Relaxed structures: Pnma LaFeO3(001) on Fd-3m Si(110)

1 cell of LaFeO3(001) on 2 of Si(110), with [100] along [001]; the film is strained by −1.8% and −2.0% in the plane and +1.5% along its normal. The learned potential PET-MAD placed the film on the substrate, for up to three pairs of terminations. DFT then relaxed up to 6 Å on each side of the interface, with the rest of the substrate held and the rest of the film rigid, and the same atoms of each slab alone.

The interface (14 Fe, 4 H, 14 La, 42 O and 48 Si atoms), relaxed in r2SCAN+rVV10:
122
Lattice="0 5.431 0 -7.6806 0 0 0 0 56" pbc="T T F"
H -7.673 2.223 6.63
H -3.832 2.223 6.63
H -5.749 4.58 6.63
H -1.909 4.58 6.63
Si -5.753 0.02 7.846
Si -1.913 0.02 7.846
Si -7.672 1.355 7.847
Si -3.832 1.355 7.847
Si -7.675 2.723 9.746
Si -3.835 2.723 9.746
Si -5.754 4.077 9.745
Si -1.914 4.077 9.745
Si -5.758 0.004 11.66
Si -1.918 0.004 11.66
Si -7.677 1.359 11.659
Si -3.836 1.359 11.659
Si -3.84 2.716 13.573
Si 0 2.716 13.573
Si -5.76 4.073 13.573
Si -1.92 4.073 13.573
Si -5.76 0 15.493
Si -1.92 0 15.493
Si -3.84 1.358 15.493
Si 0 1.358 15.493
Si -3.84 2.716 17.414
Si 0 2.716 17.414
Si -5.76 4.073 17.414
Si -1.92 4.073 17.414
Si -5.76 0 19.334
Si -1.92 0 19.334
Si -3.84 1.358 19.334
Si 0 1.358 19.334
Si -3.84 2.716 21.254
Si 0 2.716 21.254
Si -5.76 4.073 21.254
Si -1.92 4.073 21.254
Si -5.76 0 23.174
Si -1.92 0 23.174
Si -3.84 1.358 23.174
Si 0 1.358 23.174
Si -3.843 2.708 25.106
Si -0.001 2.706 25.108
Si -5.763 4.067 25.084
Si -1.921 4.068 25.097
Si -7.679 1.325 27.015
Si -3.848 1.318 27.006
Si -5.765 5.38 27.034
Si -1.921 5.401 27.04
Si -3.813 2.734 28.887
Si -0.029 2.736 28.908
Si -5.758 4.122 29.012
Si -1.929 4.158 29.028
O -3.747 1.81 30.331
O -0.08 1.794 30.339
La -5.751 0.764 31.485
La -1.909 0.669 31.644
Fe -7.666 3.342 31.699
Fe -3.831 3.344 31.678
O -5.753 3.169 31.755
O -1.905 3.273 32.02
O -7.507 5.035 32.61
O -3.992 5.007 32.614
O -7.561 2.199 33.335
O -3.933 2.171 33.273
O -1.909 0.47 34.073
Fe -7.678 0.543 34.399
Fe -3.816 0.555 34.393
La -5.74 3.347 34.388
La -1.909 3.149 34.469
O -5.744 0.468 34.721
O -0.211 4.429 35.646
O -3.591 4.495 35.699
O -3.549 1.773 35.929
O -0.281 1.685 35.995
O -5.75 3.166 36.808
La -1.912 0.399 37.213
La -5.733 0.606 37.238
Fe -7.662 3.217 37.225
Fe -3.822 3.218 37.225
O -1.894 3.262 37.641
O -7.363 4.748 38.456
O -4.095 4.66 38.52
O -4.092 1.944 38.736
O -7.364 2.032 38.801
O -1.894 0.542 39.616
Fe -7.662 0.502 40.033
Fe -3.821 0.502 40.033
La -1.911 3.114 40.044
La -5.732 3.321 40.02
O -5.749 0.454 40.449
O -0.278 4.399 41.261
O -3.549 4.487 41.327
O -3.549 1.773 41.544
O -0.281 1.685 41.61
O -5.75 3.166 42.422
La -1.912 0.399 42.828
Fe -7.662 3.217 42.84
Fe -3.822 3.218 42.84
La -5.733 0.606 42.852
O -1.894 3.262 43.255
O -7.363 4.748 44.07
O -4.095 4.66 44.135
O -4.12 1.952 44.326
O -7.348 2.017 44.378
O -1.893 0.612 45.268
Fe -7.642 0.527 45.619
Fe -3.825 0.518 45.626
La -1.906 3.108 45.634
La -5.726 3.279 45.67
O -5.734 0.406 46.016
O -3.525 4.447 46.799
O -0.241 4.419 46.757
O -3.663 1.807 47.158
O -0.126 1.785 47.191
O -5.729 3.096 48.328
La -5.736 0.546 48.435
Fe -3.749 3.424 48.386
Fe -0.046 3.414 48.364
La -1.901 0.506 48.464
O -1.903 2.958 48.819
O -7.616 5.005 49.38
O -3.864 5.023 49.406

The strained slab of Pnma LaFeO3(001) alone (14 Fe, 14 La and 42 O atoms), relaxed in r2SCAN+rVV10:
70
Lattice="0 5.431 0 -7.6806 0 0 0 0 32" pbc="T T F"
O -3.784 1.371 6.616
O -0.027 1.382 6.635
O -5.747 3.452 7.166
La -5.746 0.476 7.543
La -1.906 0.421 7.558
Fe -7.599 3.024 7.599
Fe -3.9 3.015 7.581
O -1.913 3.31 7.677
O -7.51 4.659 8.826
O -3.988 4.633 8.858
O -7.375 2.032 9.226
O -4.155 2.002 9.187
O -1.912 0.647 9.954
La -1.923 3.154 10.322
Fe -3.822 0.493 10.383
Fe -0.005 0.483 10.391
La -5.746 3.333 10.393
O -5.754 0.387 10.783
O -0.327 4.406 11.625
O -3.495 4.475 11.679
O -3.551 1.768 11.895
O -0.283 1.68 11.961
O -5.752 3.161 12.774
La -1.915 0.393 13.18
La -5.736 0.601 13.204
Fe -7.665 3.212 13.191
Fe -3.825 3.212 13.191
O -1.896 3.257 13.607
O -7.366 4.743 14.422
O -4.097 4.655 14.487
O -4.095 1.939 14.702
O -7.366 2.027 14.767
O -1.897 0.537 15.582
Fe -7.665 0.496 16
Fe -3.824 0.496 15.999
La -1.914 3.109 16.01
La -5.735 3.316 15.986
O -5.752 0.449 16.415
O -0.28 4.394 17.228
O -3.552 4.482 17.293
O -3.551 1.768 17.51
O -0.283 1.68 17.576
O -5.752 3.161 18.389
La -1.915 0.393 18.794
La -5.736 0.601 18.819
Fe -7.665 3.212 18.806
Fe -3.825 3.212 18.806
O -1.896 3.257 19.222
O -7.366 4.743 20.037
O -4.097 4.655 20.101
O -4.122 1.946 20.292
O -7.351 2.012 20.345
O -1.896 0.607 21.234
Fe -7.645 0.522 21.585
Fe -3.828 0.513 21.592
La -1.909 3.103 21.601
La -5.729 3.274 21.637
O -5.737 0.401 21.983
O -0.243 4.414 22.723
O -3.528 4.442 22.765
O -3.666 1.802 23.124
O -0.129 1.78 23.158
O -5.731 3.091 24.294
Fe -0.049 3.409 24.33
La -5.739 0.541 24.401
La -1.904 0.501 24.43
Fe -3.752 3.419 24.352
O -1.905 2.953 24.785
O -7.619 5 25.346
O -3.867 5.018 25.372

The interface (14 Fe, 4 H, 14 La, 42 O and 48 Si atoms), relaxed in r2SCAN+rVV10:
122
Lattice="0 5.431 0 -7.6806 0 0 0 0 56" pbc="T T F"
H -7.673 2.223 6.655
H -3.832 2.223 6.655
H -5.749 4.58 6.655
H -1.909 4.58 6.655
Si -5.753 0.02 7.871
Si -1.913 0.02 7.871
Si -7.672 1.355 7.872
Si -3.832 1.355 7.872
Si -7.675 2.723 9.772
Si -3.835 2.723 9.772
Si -5.754 4.077 9.77
Si -1.914 4.077 9.77
Si -5.758 0.004 11.685
Si -1.918 0.004 11.685
Si -7.677 1.359 11.684
Si -3.836 1.359 11.684
Si -3.84 2.716 13.599
Si 0 2.716 13.599
Si -5.76 4.073 13.599
Si -1.92 4.073 13.599
Si -5.76 0 15.519
Si -1.92 0 15.519
Si -3.84 1.358 15.519
Si 0 1.358 15.519
Si -3.84 2.716 17.439
Si 0 2.716 17.439
Si -5.76 4.073 17.439
Si -1.92 4.073 17.439
Si -5.76 0 19.359
Si -1.92 0 19.359
Si -3.84 1.358 19.359
Si 0 1.358 19.359
Si -3.84 2.716 21.279
Si 0 2.716 21.279
Si -5.76 4.073 21.279
Si -1.92 4.073 21.279
Si -5.76 0 23.199
Si -1.92 0 23.199
Si -3.84 1.358 23.199
Si 0 1.358 23.199
Si -7.667 2.706 25.13
Si -3.837 2.717 25.107
Si -5.751 4.074 25.124
Si -1.912 4.056 25.105
Si -7.662 1.311 27.03
Si -3.82 1.361 27.021
Si -1.919 5.423 27.01
Si -5.733 5.416 27.054
Si -3.886 2.752 28.921
Si -1.759 4.033 28.893
Si -7.625 2.61 28.966
Si -5.769 4.131 29.015
O -1.243 4.962 30.231
O -4.242 1.778 30.275
La -6.669 0.625 31.426
Fe -0.812 3.323 31.52
Fe -4.691 3.319 31.55
La -2.77 0.579 31.728
O -6.568 2.967 31.742
O -2.75 3.476 31.878
O -4.924 4.942 32.618
O -0.909 1.884 32.902
O -0.436 4.693 32.883
O -4.622 2.136 33.183
O -2.737 0.328 34.091
Fe -4.66 0.558 34.349
La -6.538 3.297 34.268
Fe -0.804 0.5 34.36
La -2.709 3.182 34.355
O -6.572 0.683 34.658
O -0.995 4.425 35.615
O -4.484 4.463 35.59
O -4.362 1.779 35.848
O -1.095 1.691 35.914
O -6.563 3.172 36.727
La -2.726 0.404 37.133
Fe -4.636 3.224 37.144
Fe -0.795 3.223 37.144
La -6.547 0.612 37.157
O -2.707 3.268 37.56
O -4.909 4.666 38.44
O -0.496 4.754 38.375
O -4.906 1.95 38.655
O -0.497 2.038 38.72
O -2.708 0.548 39.535
La -6.546 3.327 39.939
Fe -4.635 0.508 39.952
Fe -0.795 0.508 39.953
La -2.725 3.12 39.963
O -6.563 0.46 40.368
O -1.091 4.405 41.181
O -4.363 4.493 41.246
O -1.095 1.691 41.529
O -4.362 1.779 41.463
O -6.563 3.172 42.341
La -2.726 0.404 42.747
La -6.547 0.612 42.772
Fe -4.636 3.224 42.759
Fe -0.795 3.223 42.759
O -2.707 3.268 43.174
O -0.496 4.754 43.99
O -4.909 4.666 44.054
O -0.483 1.982 44.203
O -4.89 1.994 44.304
O -2.734 0.552 45.195
Fe -4.631 0.489 45.517
Fe -0.775 0.528 45.527
La -2.689 3.185 45.566
La -6.603 3.278 45.592
O -6.51 0.545 45.905
O -4.439 4.388 46.699
O -1.026 1.957 46.76
O -0.96 4.617 46.907
O -4.403 1.736 47.372
O -6.601 3.245 48.213
La -6.459 0.428 48.327
Fe -4.513 3.382 48.33
La -2.609 0.368 48.425
Fe -0.777 2.867 48.376
O -2.55 3.335 48.722
O -0.667 1.25 49.38
O -4.647 4.907 49.39

The strained slab of Pnma LaFeO3(001) alone (14 Fe, 14 La and 42 O atoms), relaxed in r2SCAN+rVV10:
70
Lattice="0 5.431 0 -7.6806 0 0 0 0 32" pbc="T T F"
O -4.584 1.432 6.576
O -0.867 5.141 6.563
O -6.59 3.189 7.213
La -6.593 0.595 7.509
La -2.752 0.541 7.605
Fe -4.7 3.059 7.574
Fe -0.754 3.499 7.558
O -2.709 3.249 7.729
O -4.859 4.758 8.701
O -0.599 1.854 8.906
O -0.524 4.504 9.145
O -4.836 2.093 9.228
O -2.717 0.544 10.01
La -2.688 3.164 10.342
Fe -4.63 0.508 10.379
Fe -0.797 0.508 10.403
La -6.546 3.282 10.378
O -6.548 0.504 10.773
O -4.351 4.452 11.628
O -1.127 4.449 11.709
O -4.349 1.779 11.897
O -1.082 1.69 11.963
O -6.55 3.172 12.776
La -2.713 0.404 13.182
La -6.534 0.612 13.206
Fe -4.622 3.223 13.193
Fe -0.782 3.223 13.193
O -2.694 3.268 13.609
O -0.483 4.754 14.424
O -4.896 4.666 14.489
O -4.893 1.95 14.704
O -0.484 2.038 14.769
O -2.695 0.548 15.584
Fe -4.622 0.507 16.001
Fe -0.782 0.507 16.002
La -2.712 3.119 16.012
La -6.533 3.327 15.988
O -6.55 0.46 16.417
O -1.079 4.405 17.23
O -4.35 4.493 17.295
O -4.349 1.779 17.512
O -1.082 1.69 17.578
O -6.55 3.172 18.39
La -2.713 0.404 18.796
La -6.534 0.612 18.821
Fe -4.622 3.223 18.808
Fe -0.782 3.223 18.808
O -2.694 3.268 19.224
O -0.483 4.754 20.039
O -4.896 4.666 20.103
O -0.47 1.982 20.252
O -4.877 1.994 20.353
O -2.721 0.552 21.244
Fe -4.618 0.489 21.566
Fe -0.762 0.527 21.576
La -2.676 3.185 21.615
La -6.59 3.278 21.641
O -6.497 0.544 21.954
O -4.426 4.388 22.748
O -1.013 1.956 22.809
O -0.947 4.616 22.956
O -4.39 1.736 23.421
O -6.588 3.245 24.262
La -6.446 0.428 24.376
Fe -0.764 2.867 24.425
Fe -4.5 3.382 24.379
La -2.596 0.367 24.474
O -2.537 3.335 24.771
O -0.654 1.25 25.429
O -4.634 4.907 25.439
